Relaxed structures from a DFT study of interstitial H near the interface of nitrided SiO2 on 4H-SiC(11-20)

They can include metastable forms and reference structures, such as a clean host or a free molecule. Learned potentials proposed many of the starting structures, and made any amorphous part.

A periodic cell (C68H5N12O60Si107, charge +1), relaxed in r2SCAN:
252
Lattice="10.6618 0 0 0 10.0772 0 0.2082 1.0451 27.3764" pbc="T T T"
C 2.68 2.136 0.522
Si 2.613 0.164 0.572
Si 0.904 2.894 0.608
Si 8.007 0.403 0.72
Si 9.934 5.4 0.665
Si 6.196 7.805 0.69
C 6.299 9.681 0.673
Si 6.27 2.891 0.789
N 0.858 4.653 0.84
Si 4.566 5.299 0.759
Si 0.924 7.846 0.754
N 0.989 9.61 0.84
N 7.809 2.154 0.947
N 6.19 4.609 0.917
N 4.616 7.041 0.896
N 9.997 7.147 0.89
C 0.029 2.137 2.12
Si 3.468 2.781 2.132
C 8.926 4.678 2.119
C 7.197 7.181 2.146
C 3.601 9.658 2.11
Si 0.065 0.245 2.161
Si 5.368 0.192 2.168
Si 8.913 2.793 2.176
C 3.566 4.652 2.201
Si 1.793 5.287 2.193
Si 7.168 5.305 2.198
C 1.86 7.162 2.21
Si 3.631 7.751 2.196
Si 8.974 7.808 2.175
C 8.951 9.71 2.151
C 5.29 2.104 2.275
H 4.845 2.036 3.285
Si 2.706 0.221 3.702
Si 8.069 0.246 3.733
C 2.686 2.132 3.704
Si 0.902 2.765 3.72
C 0.926 4.656 3.742
Si 9.815 5.297 3.727
C 9.822 7.196 3.744
Si 6.293 7.801 3.73
C 0.929 9.698 3.731
C 6.28 9.698 3.715
C 8.091 2.156 3.756
Si 6.38 2.835 3.847
C 6.286 4.683 3.757
Si 4.479 5.283 3.759
C 4.509 7.181 3.754
Si 0.949 7.804 3.75
Si 0.058 0.248 5.284
Si 5.394 0.242 5.275
C 0.054 2.143 5.274
C 5.389 2.154 5.279
Si 3.587 2.775 5.281
Si 8.954 2.777 5.312
C 3.598 4.656 5.284
C 8.937 4.664 5.274
Si 1.817 5.288 5.286
Si 7.168 5.307 5.308
C 1.835 7.185 5.281
C 7.17 7.193 5.273
Si 3.614 7.807 5.288
Si 8.948 7.812 5.288
C 3.611 9.702 5.253
C 8.941 9.701 5.274
C 2.718 2.145 6.814
C 8.047 2.15 6.829
Si 0.941 2.771 6.824
Si 6.272 2.778 6.843
C 0.94 4.658 6.821
C 6.271 4.665 6.826
Si 4.492 5.293 6.831
Si 9.829 5.296 6.825
C 4.499 7.188 6.822
C 9.833 7.188 6.819
Si 0.948 7.809 6.824
Si 6.276 7.813 6.819
C 0.945 9.698 6.822
C 6.275 9.702 6.808
Si 2.72 10.327 6.816
Si 8.054 10.331 6.824
C 7.168 7.189 8.344
C 5.378 2.15 8.355
C 10.714 2.146 8.356
Si 3.603 2.773 8.37
Si 8.938 2.772 8.378
C 3.604 4.661 8.358
C 8.937 4.66 8.357
Si 1.828 5.292 8.365
Si 7.163 5.297 8.369
C 1.837 7.186 8.351
Si 3.611 7.812 8.368
Si 8.945 7.811 8.361
C 3.608 9.702 8.354
C 8.943 9.7 8.356
Si 5.385 10.332 8.354
Si 10.72 10.329 8.375
C 2.711 2.148 9.909
C 8.043 2.148 9.91
Si 0.932 2.767 9.908
Si 6.266 2.777 9.899
C 0.937 4.655 9.895
C 6.272 4.665 9.897
Si 4.497 5.295 9.901
Si 9.823 5.288 9.906
C 4.508 7.191 9.9
C 9.838 7.183 9.887
Si 0.954 7.807 9.895
Si 6.285 7.814 9.889
C 0.946 9.697 9.919
C 6.278 9.702 9.877
Si 2.722 10.329 9.912
Si 8.056 10.331 9.904
C 10.704 2.141 11.44
C 5.381 2.16 11.422
C 3.618 4.669 11.433
C 8.923 4.653 11.445
Si 1.832 5.28 11.433
Si 7.15 5.299 11.442
C 1.848 7.187 11.412
C 7.177 7.195 11.413
Si 8.964 7.812 11.429
C 8.94 9.704 11.44
Si 5.398 10.336 11.416
Si 3.592 2.778 11.46
Si 8.92 2.759 11.468
Si 3.629 7.812 11.451
C 3.611 9.709 11.452
Si 10.718 10.321 11.479
C 8.02 2.139 13.041
C 2.667 2.157 13.037
Si 0.891 2.734 13.014
Si 6.251 2.784 12.984
C 0.93 4.638 12.975
C 6.265 4.674 13.015
Si 4.481 5.303 13
Si 9.843 5.296 12.962
C 4.552 7.185 13.011
C 9.887 7.183 12.956
Si 0.994 7.801 12.975
Si 6.318 7.81 12.977
C 6.293 9.705 12.95
Si 2.705 10.35 13.008
Si 8.069 10.311 13.014
C 0.951 9.689 13.074
N 2.014 7.118 14.236
N 10.575 2.016 14.323
N 5.223 2.154 14.255
N 3.491 4.638 14.31
N 7.322 7.15 14.273
N 9.01 9.591 14.346
Si 1.881 5.383 14.414
Si 8.935 7.83 14.44
Si 5.348 10.468 14.375
Si 8.991 2.778 14.542
Si 3.643 2.886 14.473
C 8.997 4.68 14.546
Si 7.24 5.391 14.469
Si 3.589 7.833 14.481
C 3.65 9.699 14.482
Si 10.6 10.34 14.566
H 3.14 10.054 15.388
O 6.354 10.126 15.58
O 0.917 5.165 15.729
O 9.644 7.122 15.747
H 8.41 2.28 15.807
O 6.457 4.934 15.806
Si 9.977 5.511 15.92
O 4.187 7.323 15.9
O 3.143 2.529 15.996
O 0.446 9.898 16.075
O 4.154 4.687 17.126
Si 5.737 5.053 17.231
Si 6.396 10.02 17.163
Si 3.333 3.326 17.417
O 9.532 5.061 17.409
Si 4.639 7.598 17.427
O 5.135 9.124 17.617
O 7.776 9.336 17.583
Si 0.533 9.975 17.71
O 6.414 1.415 17.777
O 5.841 6.57 17.765
O 0.381 1.449 18.108
O 1.896 3.582 18.079
O 6.407 4.002 18.251
O 1.959 9.445 18.261
O 4.219 2.507 18.51
O 3.421 7.337 18.455
O 10.084 9.144 18.565
Si 5.828 2.568 18.715
Si 0.936 2.661 19.002
Si 9.868 5.022 18.99
Si 8.53 9.281 19.004
O 0.429 6.045 19.313
Si 2.744 8.512 19.332
O 10.316 3.537 19.444
O 7.892 8.022 19.791
O 8.615 5.487 19.915
O 8.266 10.587 19.939
O 3.947 9.313 20.053
O 6.305 2.33 20.226
O 1.806 2.142 20.26
O 1.785 7.915 20.496
Si 0.662 6.79 20.735
Si 8.435 6.867 20.766
Si 7.207 1.202 20.957
O 9.902 7.399 21.238
Si 4.561 9.777 21.466
O 6.145 10.147 21.459
Si 2.345 1.826 21.73
O 3.735 1.029 21.843
O 1.046 5.713 21.894
O 7.464 6.639 22.033
O 8.06 1.955 22.12
O 1.162 0.98 22.466
O 4.3 8.582 22.529
O 2.647 3.164 22.604
O 9.7 4.104 22.648
O 7.011 4.221 22.925
Si 8.332 3.276 23.022
Si 0.197 5.15 23.154
Si 6.84 5.796 23.277
O 5.305 6.305 23.555
Si 4.94 7.882 23.826
O 10.189 6.353 23.978
O 6.389 8.542 24.054
Si 1.021 10.848 24.058
Si 2.328 3.386 24.169
O 1.228 4.549 24.243
O 1.902 9.585 24.511
O 10.138 10.726 24.455
O 8.572 2.794 24.563
O 7.683 5.982 24.663
O 1.662 2.059 24.813
O 8.892 8.257 25.038
O 7.564 10.522 25.048
O 3.627 3.727 25.068
Si 9.093 6.654 25.097
O 4.009 8.218 25.13
Si 8.893 1.347 25.189
Si 7.436 8.929 25.186
Si 2.846 9.167 25.747
Si 4.024 3.995 26.597
O 9.512 6.123 26.578
O 6.914 8.375 26.616
O 3.386 10.489 26.602
O 9.168 1.369 26.784
H 0.359 3.632 26.757
O 4.115 5.619 26.825
O 1.886 8.37 26.787
O 5.559 3.449 26.91
H 5.968 11.066 27.157

A periodic cell (C68H5N12O60Si107, charge -1), relaxed in r2SCAN:
252
Lattice="10.6618 0 0 0 10.0772 0 0.2082 1.0451 27.3764" pbc="T T T"
Si 2.635 0.185 0.603
C 2.725 2.135 0.562
Si 0.954 2.881 0.637
Si 8.014 0.401 0.726
Si 9.947 5.387 0.682
Si 6.195 7.813 0.704
C 6.308 9.678 0.689
Si 6.268 2.848 0.769
N 0.867 4.647 0.841
Si 4.579 5.292 0.762
Si 0.93 7.85 0.776
N 1.001 9.613 0.846
N 7.861 2.153 0.888
N 6.207 4.606 0.892
N 4.62 7.046 0.888
N 10.003 7.141 0.893
C 0.032 2.132 2.127
C 8.932 4.67 2.115
C 7.201 7.174 2.142
C 3.616 9.653 2.122
Si 0.071 0.245 2.17
Si 5.377 0.254 2.188
C 5.365 2.113 2.201
Si 8.902 2.777 2.176
C 3.554 4.674 2.172
Si 1.811 5.282 2.19
Si 7.165 5.288 2.193
C 1.864 7.162 2.218
Si 3.647 7.744 2.213
Si 8.971 7.803 2.178
C 8.959 9.704 2.154
Si 3.615 2.774 2.256
Si 2.711 0.216 3.705
Si 8.059 0.262 3.731
C 2.653 2.091 3.718
C 8.046 2.159 3.744
Si 0.911 2.75 3.717
C 0.932 4.649 3.745
Si 9.817 5.283 3.722
C 9.821 7.184 3.746
Si 6.283 7.79 3.729
C 0.928 9.682 3.737
C 6.283 9.685 3.725
Si 6.204 2.792 3.757
H 4.474 3.418 3.769
C 6.324 4.69 3.754
Si 4.487 5.188 3.759
C 4.514 7.153 3.761
Si 0.947 7.797 3.751
Si 3.644 2.795 5.194
Si 0.057 0.246 5.276
Si 5.396 0.234 5.273
C 0.042 2.139 5.274
C 5.406 2.103 5.321
Si 8.928 2.763 5.277
C 3.572 4.687 5.337
C 8.941 4.654 5.277
Si 1.817 5.286 5.289
Si 7.169 5.292 5.285
C 1.831 7.181 5.285
C 7.173 7.184 5.279
Si 3.622 7.79 5.275
Si 8.943 7.806 5.28
C 3.613 9.682 5.26
C 8.942 9.694 5.275
Si 2.726 0.259 6.798
C 2.728 2.147 6.798
C 8.052 2.141 6.832
Si 0.953 2.76 6.803
Si 6.273 2.758 6.822
C 0.932 4.651 6.828
C 6.27 4.653 6.826
Si 4.488 5.291 6.83
Si 9.828 5.282 6.813
C 4.505 7.184 6.832
C 9.834 7.179 6.821
Si 0.949 7.806 6.814
Si 6.28 7.802 6.812
C 0.947 9.694 6.824
C 6.28 9.681 6.818
Si 8.053 10.324 6.813
Si 3.602 2.762 8.341
Si 8.947 7.801 8.349
Si 5.388 10.325 8.342
C 5.381 2.141 8.361
C 10.718 2.139 8.357
Si 8.942 2.762 8.36
C 3.606 4.653 8.371
C 8.936 4.651 8.36
Si 1.831 5.281 8.352
Si 7.161 5.283 8.353
C 1.839 7.179 8.352
C 7.172 7.175 8.351
Si 3.615 7.808 8.356
C 3.609 9.696 8.356
C 8.946 9.691 8.358
Si 10.723 10.324 8.361
C 2.714 2.14 9.909
C 8.044 2.139 9.909
Si 0.935 2.757 9.894
Si 6.265 2.766 9.886
C 0.939 4.647 9.897
C 6.273 4.655 9.9
Si 4.497 5.284 9.893
Si 9.824 5.278 9.892
C 4.51 7.183 9.903
C 9.841 7.174 9.888
Si 0.957 7.799 9.883
Si 6.287 7.804 9.879
C 0.949 9.688 9.92
C 6.28 9.692 9.88
Si 2.725 10.323 9.898
Si 8.057 10.323 9.891
C 10.706 2.132 11.439
C 5.383 2.151 11.425
Si 3.594 2.768 11.446
C 8.925 4.644 11.445
C 3.62 4.661 11.438
Si 1.834 5.271 11.422
Si 7.152 5.289 11.43
C 1.851 7.178 11.413
C 7.179 7.186 11.415
Si 3.632 7.803 11.441
Si 8.967 7.802 11.418
C 8.942 9.694 11.44
Si 5.4 10.327 11.406
Si 8.921 2.749 11.455
C 3.612 9.7 11.453
Si 10.72 10.312 11.466
C 2.667 2.147 13.037
C 8.02 2.129 13.04
Si 0.892 2.724 13.004
Si 6.251 2.773 12.976
C 0.932 4.628 12.975
C 6.266 4.664 13.015
Si 4.481 5.292 12.992
Si 9.845 5.285 12.951
C 4.555 7.175 13.014
C 9.89 7.173 12.956
Si 0.997 7.791 12.966
Si 6.321 7.8 12.969
C 6.295 9.695 12.95
Si 2.708 10.34 12.998
Si 8.072 10.301 13.003
C 0.953 9.679 13.076
N 2.014 7.109 14.239
N 10.577 2.007 14.325
N 5.226 2.146 14.26
N 3.493 4.629 14.314
N 7.324 7.142 14.275
N 9.011 9.582 14.348
Si 1.882 5.373 14.405
Si 8.938 7.819 14.431
Si 5.348 10.459 14.365
Si 8.992 2.767 14.532
Si 3.642 2.875 14.462
C 8.998 4.67 14.542
Si 7.241 5.382 14.458
Si 3.59 7.824 14.472
C 3.651 9.689 14.479
Si 10.6 10.331 14.556
H 3.141 10.045 15.384
O 6.346 10.116 15.581
O 0.919 5.157 15.728
O 9.643 7.113 15.747
H 8.415 2.276 15.804
O 6.463 4.933 15.807
Si 9.978 5.501 15.908
O 4.18 7.323 15.906
O 3.142 2.523 15.995
O 0.441 9.9 16.08
O 4.152 4.683 17.13
Si 5.736 5.05 17.224
Si 6.394 10.015 17.16
Si 3.332 3.32 17.409
O 9.538 5.054 17.404
Si 4.635 7.595 17.427
O 5.138 9.118 17.628
O 7.774 9.335 17.586
Si 0.53 9.974 17.71
O 6.413 1.41 17.776
O 5.836 6.564 17.769
O 0.387 1.445 18.125
O 1.9 3.577 18.083
O 6.404 3.998 18.248
O 1.954 9.437 18.264
O 4.218 2.501 18.504
O 3.423 7.336 18.464
O 10.079 9.146 18.57
Si 5.826 2.563 18.712
Si 0.944 2.661 19.015
Si 9.871 5.023 18.983
Si 8.525 9.28 19.009
O 0.431 6.047 19.308
Si 2.742 8.511 19.34
O 10.321 3.539 19.444
O 7.884 8.02 19.79
O 8.615 5.491 19.903
O 8.262 10.587 19.941
O 3.938 9.319 20.06
O 6.302 2.328 20.222
O 1.812 2.152 20.274
O 1.781 7.911 20.498
Si 0.655 6.787 20.738
Si 8.427 6.863 20.768
Si 7.204 1.204 20.963
O 9.895 7.406 21.223
Si 4.556 9.779 21.477
O 6.143 10.145 21.451
O 3.747 1.044 21.839
Si 2.346 1.831 21.753
O 1.029 5.708 21.889
O 7.456 6.624 22.025
O 8.054 1.963 22.114
O 1.176 0.959 22.465
O 4.299 8.58 22.527
O 2.636 3.167 22.623
O 9.685 4.109 22.637
O 7.004 4.22 22.928
Si 8.326 3.277 23.038
Si 0.179 5.153 23.162
Si 6.834 5.796 23.291
O 5.297 6.306 23.544
Si 4.933 7.883 23.841
O 10.167 6.366 23.957
O 6.388 8.532 24.042
Si 1.016 10.839 24.067
Si 2.315 3.393 24.2
O 1.208 4.554 24.24
O 10.123 10.719 24.415
O 1.908 9.588 24.519
O 8.583 2.787 24.564
O 7.687 5.984 24.66
O 1.629 2.063 24.808
O 8.881 8.264 25.022
O 7.553 10.525 24.992
O 3.604 3.737 25.082
Si 9.094 6.665 25.113
O 3.999 8.227 25.125
Si 8.889 1.329 25.191
Si 7.425 8.937 25.19
Si 2.846 9.18 25.777
Si 4.042 3.989 26.626
O 9.535 6.133 26.569
O 6.904 8.391 26.607
O 3.388 10.5 26.604
O 9.167 1.302 26.771
O 5.603 3.479 26.805
H 0.407 3.619 26.782
O 4.124 5.622 26.814
O 1.878 8.374 26.79
H 5.97 11.083 27.184

A periodic cell (C68H5N12O60Si107, net moment 1 μB), relaxed in r2SCAN:
252
Lattice="10.6618 0 0 0 10.0772 0 0.2082 1.0451 27.3764" pbc="T T T"
Si 2.626 0.18 0.595
C 2.716 2.135 0.558
Si 0.941 2.888 0.635
Si 8.02 0.403 0.728
Si 9.938 5.391 0.682
Si 6.202 7.842 0.701
C 6.301 9.705 0.7
Si 6.268 2.84 0.77
Si 4.6 5.276 0.795
Si 0.927 7.848 0.77
N 7.856 2.147 0.908
N 0.865 4.65 0.85
N 6.232 4.582 0.861
N 4.604 7.066 0.882
N 10.003 7.143 0.897
N 0.999 9.611 0.851
C 0.037 2.135 2.134
C 8.923 4.676 2.124
C 7.204 7.189 2.148
C 3.61 9.674 2.128
Si 0.072 0.247 2.173
Si 5.371 0.272 2.202
C 5.344 2.151 2.244
Si 3.573 2.742 2.201
Si 8.907 2.785 2.176
C 3.558 4.629 2.216
Si 1.808 5.275 2.201
Si 7.136 5.285 2.195
C 1.864 7.16 2.22
Si 3.624 7.778 2.212
Si 8.98 7.807 2.182
C 8.961 9.706 2.159
H 5.372 6.046 2.288
Si 2.712 0.228 3.716
Si 8.068 0.255 3.736
C 2.688 2.123 3.73
Si 0.913 2.76 3.724
C 0.926 4.652 3.749
Si 4.502 5.28 3.743
Si 9.812 5.288 3.726
Si 6.295 7.818 3.739
C 0.933 9.693 3.742
C 6.282 9.704 3.732
C 8.063 2.154 3.751
Si 6.269 2.762 3.768
C 6.294 4.641 3.781
C 4.504 7.2 3.772
C 9.824 7.19 3.752
Si 0.949 7.8 3.758
Si 0.055 0.247 5.286
Si 5.388 0.247 5.278
C 0.046 2.14 5.278
C 5.375 2.138 5.293
Si 3.595 2.761 5.276
Si 8.934 2.768 5.291
C 3.601 4.65 5.287
C 8.937 4.658 5.278
Si 1.823 5.279 5.285
Si 7.163 5.285 5.297
C 1.833 7.178 5.291
C 7.169 7.183 5.278
Si 3.609 7.808 5.302
Si 8.944 7.806 5.288
C 3.607 9.695 5.269
C 8.94 9.695 5.28
C 2.712 2.142 6.823
C 8.043 2.144 6.83
Si 0.936 2.765 6.82
Si 6.265 2.768 6.827
C 0.938 4.653 6.826
C 6.269 4.657 6.832
Si 4.491 5.283 6.825
Si 9.827 5.287 6.82
C 4.498 7.181 6.832
C 9.83 7.181 6.824
Si 0.944 7.804 6.825
Si 6.275 7.805 6.817
C 0.942 9.693 6.83
C 6.272 9.693 6.816
Si 2.716 10.326 6.819
Si 8.05 10.327 6.821
C 5.376 2.144 8.359
C 10.709 2.14 8.361
Si 3.6 2.767 8.367
Si 8.932 2.765 8.37
C 3.602 4.655 8.364
C 8.935 4.654 8.361
Si 1.826 5.284 8.362
Si 7.16 5.288 8.364
C 1.834 7.18 8.357
C 7.166 7.182 8.35
Si 3.61 7.806 8.369
Si 8.942 7.804 8.359
C 3.605 9.696 8.362
C 8.94 9.694 8.361
Si 5.383 10.327 8.353
Si 10.716 10.324 8.374
C 2.708 2.142 9.915
C 8.039 2.142 9.913
Si 0.928 2.76 9.906
Si 6.262 2.77 9.894
C 0.935 4.649 9.899
C 6.269 4.659 9.901
Si 4.494 5.288 9.899
Si 9.82 5.281 9.902
C 4.506 7.185 9.907
C 9.835 7.177 9.891
Si 0.952 7.801 9.894
Si 6.283 7.808 9.888
C 0.943 9.691 9.925
C 6.275 9.695 9.883
Si 2.719 10.323 9.912
Si 8.052 10.325 9.902
C 10.701 2.135 11.444
C 5.378 2.155 11.426
C 8.92 4.647 11.448
C 3.615 4.664 11.437
Si 1.829 5.274 11.431
Si 7.147 5.293 11.44
C 1.846 7.181 11.417
C 7.174 7.189 11.418
Si 8.962 7.806 11.428
C 8.937 9.698 11.444
Si 5.395 10.33 11.416
Si 3.589 2.772 11.459
Si 8.916 2.753 11.465
Si 3.627 7.806 11.451
C 3.608 9.703 11.458
Si 10.715 10.315 11.478
C 8.016 2.132 13.043
C 2.663 2.151 13.042
Si 0.887 2.728 13.013
Si 6.247 2.778 12.983
C 0.927 4.632 12.979
C 6.262 4.667 13.018
Si 4.478 5.296 12.999
Si 9.84 5.29 12.96
C 4.55 7.179 13.018
C 9.885 7.177 12.96
Si 0.992 7.795 12.975
Si 6.316 7.804 12.977
C 6.29 9.699 12.955
Si 2.703 10.343 13.008
Si 8.067 10.305 13.013
C 0.948 9.683 13.08
N 2.01 7.112 14.242
N 10.571 2.011 14.328
N 5.221 2.149 14.261
N 3.488 4.632 14.315
N 7.32 7.145 14.278
Si 1.878 5.377 14.413
Si 8.933 7.823 14.439
N 9.007 9.585 14.351
Si 5.345 10.462 14.375
Si 8.988 2.772 14.54
Si 3.639 2.88 14.472
C 8.994 4.675 14.548
Si 7.237 5.386 14.467
Si 3.586 7.828 14.482
C 3.647 9.693 14.485
Si 10.596 10.335 14.567
H 3.138 10.049 15.391
O 6.347 10.12 15.585
O 0.914 5.16 15.732
H 8.408 2.277 15.808
O 6.456 4.934 15.81
O 9.64 7.117 15.75
Si 9.974 5.505 15.918
O 4.178 7.323 15.909
O 3.14 2.526 16
O 0.439 9.901 16.084
O 4.149 4.686 17.131
Si 5.733 5.052 17.232
Si 6.392 10.018 17.167
Si 3.329 3.324 17.417
O 9.531 5.058 17.41
Si 4.633 7.598 17.433
O 5.133 9.122 17.627
O 7.772 9.337 17.591
Si 0.527 9.976 17.717
O 6.409 1.414 17.78
O 5.836 6.568 17.77
O 0.383 1.448 18.125
O 1.894 3.581 18.084
O 6.402 4.001 18.253
O 1.953 9.441 18.267
O 4.215 2.505 18.512
O 3.42 7.338 18.466
O 10.077 9.146 18.574
Si 5.824 2.567 18.719
Si 0.937 2.664 19.015
Si 9.865 5.025 18.99
Si 8.523 9.282 19.014
O 0.426 6.048 19.315
Si 2.74 8.513 19.342
O 10.314 3.54 19.448
O 7.882 8.024 19.797
O 8.609 5.492 19.91
O 8.262 10.59 19.947
O 3.938 9.319 20.064
O 6.3 2.331 20.228
O 1.807 2.156 20.275
O 1.779 7.914 20.502
Si 0.653 6.79 20.741
Si 8.425 6.865 20.772
Si 7.202 1.206 20.967
O 9.893 7.404 21.234
Si 4.556 9.783 21.478
O 6.141 10.147 21.459
Si 2.346 1.836 21.749
O 3.743 1.046 21.843
O 1.032 5.713 21.897
O 7.456 6.628 22.034
O 8.052 1.963 22.125
O 1.174 0.97 22.47
O 4.294 8.588 22.537
O 2.639 3.171 22.623
O 9.68 4.116 22.64
O 7 4.22 22.941
Si 8.324 3.28 23.038
Si 0.177 5.157 23.161
Si 6.833 5.798 23.293
O 5.296 6.308 23.555
Si 4.935 7.886 23.839
O 10.171 6.367 23.97
O 6.389 8.537 24.048
Si 1.021 10.844 24.067
Si 2.311 3.396 24.193
O 1.198 4.548 24.246
O 10.132 10.721 24.433
O 1.908 9.588 24.522
O 8.588 2.794 24.57
O 7.682 5.989 24.669
O 1.646 2.061 24.818
O 8.882 8.265 25.043
O 7.557 10.532 25.004
O 3.598 3.752 25.086
Si 9.091 6.664 25.113
O 4.008 8.227 25.136
Si 8.894 1.337 25.19
Si 7.428 8.943 25.187
Si 2.848 9.176 25.769
Si 4.042 3.997 26.617
O 9.529 6.13 26.577
O 6.898 8.413 26.614
O 3.391 10.495 26.614
O 9.169 1.31 26.777
O 5.588 3.455 26.825
H 0.403 3.619 26.779
O 4.122 5.622 26.849
O 1.886 8.373 26.795
H 5.974 11.104 27.186
